Relaxed structures from a DFT study of Cd on Ni's site in Ni (Fm-3m)

They can include metastable forms and reference structures, such as a clean host or a free molecule. Learned potentials proposed many of the starting structures, and made any amorphous part.

A periodic cell (CdNi107, net moment 69.1 μB), relaxed in RPBE:
108
Lattice="0 -10.6589 0 -10.6589 0 0 0 0 -10.6589" pbc="T T T"
Ni -7.111 -8.882 -8.882
Ni -3.548 -8.882 -8.882
Cd 0 -8.882 -8.882
Ni -5.329 -7.105 -8.882
Ni -8.82 -7.044 -8.882
Ni -1.838 -7.044 -8.882
Ni -7.084 -5.308 -8.882
Ni -3.575 -5.308 -8.882
Ni 0 -5.335 -8.882
Ni -8.881 -3.553 -8.882
Ni -5.329 -3.553 -8.882
Ni -1.777 -3.553 -8.882
Ni -7.084 -1.798 -8.882
Ni -3.575 -1.798 -8.882
Ni 0 -1.771 -8.882
Ni -8.82 -0.062 -8.882
Ni -1.838 -0.062 -8.882
Ni -5.329 -0.001 -8.882
Ni -5.329 -8.882 -7.105
Ni -7.094 -7.098 -7.098
Ni -3.565 -7.098 -7.098
Ni -8.874 -5.317 -7.098
Ni -5.329 -5.326 -7.1
Ni -1.785 -5.317 -7.098
Ni -7.102 -3.553 -7.1
Ni -3.557 -3.553 -7.1
Ni 0 -3.553 -7.105
Ni -8.874 -1.789 -7.098
Ni -5.329 -1.78 -7.1
Ni -1.785 -1.789 -7.098
Ni -7.094 -0.008 -7.098
Ni -3.565 -0.008 -7.098
Ni -8.82 -8.882 -7.044
Ni -1.838 -8.882 -7.044
Ni 0 -7.044 -7.044
Ni 0 -0.062 -7.044
Ni -7.084 -8.882 -5.308
Ni -3.575 -8.882 -5.308
Ni 0 -8.882 -5.335
Ni -8.874 -7.098 -5.317
Ni -5.329 -7.1 -5.326
Ni -1.785 -7.098 -5.317
Ni -7.102 -5.326 -5.326
Ni -3.557 -5.326 -5.326
Ni 0 -5.308 -5.308
Ni -8.876 -3.553 -5.326
Ni -5.329 -3.553 -5.326
Ni -1.783 -3.553 -5.326
Ni -7.102 -1.78 -5.326
Ni -3.557 -1.78 -5.326
Ni 0 -1.798 -5.308
Ni -8.874 -0.008 -5.317
Ni -5.329 -0.006 -5.326
Ni -1.785 -0.008 -5.317
Ni -8.881 -8.882 -3.553
Ni -5.329 -8.882 -3.553
Ni -1.777 -8.882 -3.553
Ni -7.102 -7.1 -3.553
Ni -3.557 -7.1 -3.553
Ni 0 -7.105 -3.553
Ni -8.876 -5.326 -3.553
Ni -5.329 -5.326 -3.553
Ni -1.783 -5.326 -3.553
Ni -7.103 -3.553 -3.553
Ni -3.556 -3.553 -3.553
Ni 0 -3.553 -3.553
Ni -8.876 -1.78 -3.553
Ni -5.329 -1.78 -3.553
Ni -1.783 -1.78 -3.553
Ni -7.102 -0.006 -3.553
Ni -3.557 -0.006 -3.553
Ni 0 -0.001 -3.553
Ni -7.084 -8.882 -1.798
Ni -3.575 -8.882 -1.798
Ni 0 -8.882 -1.771
Ni -8.874 -7.098 -1.789
Ni -5.329 -7.1 -1.78
Ni -1.785 -7.098 -1.789
Ni -7.102 -5.326 -1.78
Ni -3.557 -5.326 -1.78
Ni 0 -5.308 -1.798
Ni -8.876 -3.553 -1.78
Ni -5.329 -3.553 -1.78
Ni -1.783 -3.553 -1.78
Ni -7.102 -1.78 -1.78
Ni -3.557 -1.78 -1.78
Ni 0 -1.798 -1.798
Ni -8.874 -0.008 -1.789
Ni -5.329 -0.006 -1.78
Ni -1.785 -0.008 -1.789
Ni -8.82 -8.882 -0.062
Ni -1.838 -8.882 -0.062
Ni 0 -7.044 -0.062
Ni 0 -0.062 -0.062
Ni -5.329 -8.882 -0.001
Ni -7.094 -7.098 -0.008
Ni -3.565 -7.098 -0.008
Ni -8.874 -5.317 -0.008
Ni -5.329 -5.326 -0.006
Ni -1.785 -5.317 -0.008
Ni -7.102 -3.553 -0.006
Ni -3.557 -3.553 -0.006
Ni 0 -3.553 -0.001
Ni -8.874 -1.789 -0.008
Ni -5.329 -1.78 -0.006
Ni -1.785 -1.789 -0.008
Ni -7.094 -0.008 -0.008
Ni -3.565 -0.008 -0.008

A periodic cell (CdNi107, net moment 65.6 μB), relaxed in PBEsol:
108
Lattice="0 -10.388 0 -10.388 0 0 0 0 -10.388" pbc="T T T"
Ni -6.93 -8.657 -8.657
Ni -3.458 -8.657 -8.657
Cd 0 -8.657 -8.657
Ni -8.599 -6.867 -8.657
Ni -5.194 -6.924 -8.657
Ni -1.789 -6.867 -8.657
Ni -6.905 -5.174 -8.657
Ni -3.483 -5.174 -8.657
Ni 0 -5.198 -8.657
Ni -8.656 -3.463 -8.657
Ni -5.194 -3.463 -8.657
Ni -1.732 -3.463 -8.657
Ni -6.905 -1.751 -8.657
Ni -3.483 -1.751 -8.657
Ni 0 -1.727 -8.657
Ni -8.599 -0.058 -8.657
Ni -1.789 -0.058 -8.657
Ni -5.194 -0.001 -8.657
Ni -8.599 -8.657 -6.867
Ni -5.194 -8.657 -6.924
Ni -1.789 -8.657 -6.867
Ni -6.914 -6.918 -6.918
Ni -3.474 -6.918 -6.918
Ni 0 -6.867 -6.867
Ni -8.649 -5.183 -6.918
Ni -5.194 -5.19 -6.919
Ni -1.739 -5.183 -6.918
Ni -6.922 -3.463 -6.919
Ni -3.467 -3.463 -6.919
Ni 0 -3.463 -6.924
Ni -8.649 -1.743 -6.918
Ni -5.194 -1.735 -6.919
Ni -1.739 -1.743 -6.918
Ni 0 -0.058 -6.867
Ni -6.914 -0.008 -6.918
Ni -3.474 -0.008 -6.918
Ni -6.905 -8.657 -5.174
Ni -3.483 -8.657 -5.174
Ni 0 -8.657 -5.198
Ni -8.649 -6.918 -5.183
Ni -5.194 -6.919 -5.19
Ni -1.739 -6.918 -5.183
Ni -6.922 -5.191 -5.191
Ni -3.466 -5.191 -5.191
Ni 0 -5.174 -5.174
Ni -8.651 -3.463 -5.19
Ni -5.194 -3.463 -5.191
Ni -1.737 -3.463 -5.19
Ni 0 -1.751 -5.174
Ni -6.922 -1.735 -5.191
Ni -3.466 -1.735 -5.191
Ni -8.649 -0.008 -5.183
Ni -5.194 -0.006 -5.19
Ni -1.739 -0.008 -5.183
Ni -8.656 -8.657 -3.463
Ni -5.194 -8.657 -3.463
Ni -1.732 -8.657 -3.463
Ni -6.922 -6.919 -3.463
Ni -3.467 -6.919 -3.463
Ni 0 -6.924 -3.463
Ni -8.651 -5.19 -3.463
Ni -5.194 -5.191 -3.463
Ni -1.737 -5.19 -3.463
Ni -6.922 -3.463 -3.463
Ni -3.466 -3.463 -3.463
Ni 0 -3.463 -3.463
Ni -8.651 -1.735 -3.463
Ni -5.194 -1.735 -3.463
Ni -1.737 -1.735 -3.463
Ni -6.922 -0.006 -3.463
Ni -3.467 -0.006 -3.463
Ni 0 -0.001 -3.463
Ni -6.905 -8.657 -1.751
Ni -3.483 -8.657 -1.751
Ni 0 -5.174 -1.751
Ni 0 -1.751 -1.751
Ni 0 -8.657 -1.727
Ni -8.649 -6.918 -1.743
Ni -5.194 -6.919 -1.735
Ni -1.739 -6.918 -1.743
Ni -6.922 -5.191 -1.735
Ni -3.466 -5.191 -1.735
Ni -8.651 -3.463 -1.735
Ni -5.194 -3.463 -1.735
Ni -1.737 -3.463 -1.735
Ni -6.922 -1.735 -1.735
Ni -3.466 -1.735 -1.735
Ni -8.649 -0.008 -1.743
Ni -5.194 -0.006 -1.735
Ni -1.739 -0.008 -1.743
Ni -8.599 -8.657 -0.058
Ni -1.789 -8.657 -0.058
Ni 0 -6.867 -0.058
Ni 0 -0.058 -0.058
Ni -5.194 -8.657 -0.001
Ni -6.914 -6.918 -0.008
Ni -3.474 -6.918 -0.008
Ni -8.649 -5.183 -0.008
Ni -5.194 -5.19 -0.006
Ni -1.739 -5.183 -0.008
Ni -6.922 -3.463 -0.006
Ni -3.467 -3.463 -0.006
Ni 0 -3.463 -0.001
Ni -8.649 -1.743 -0.008
Ni -5.194 -1.735 -0.006
Ni -1.739 -1.743 -0.008
Ni -6.914 -0.008 -0.008
Ni -3.474 -0.008 -0.008
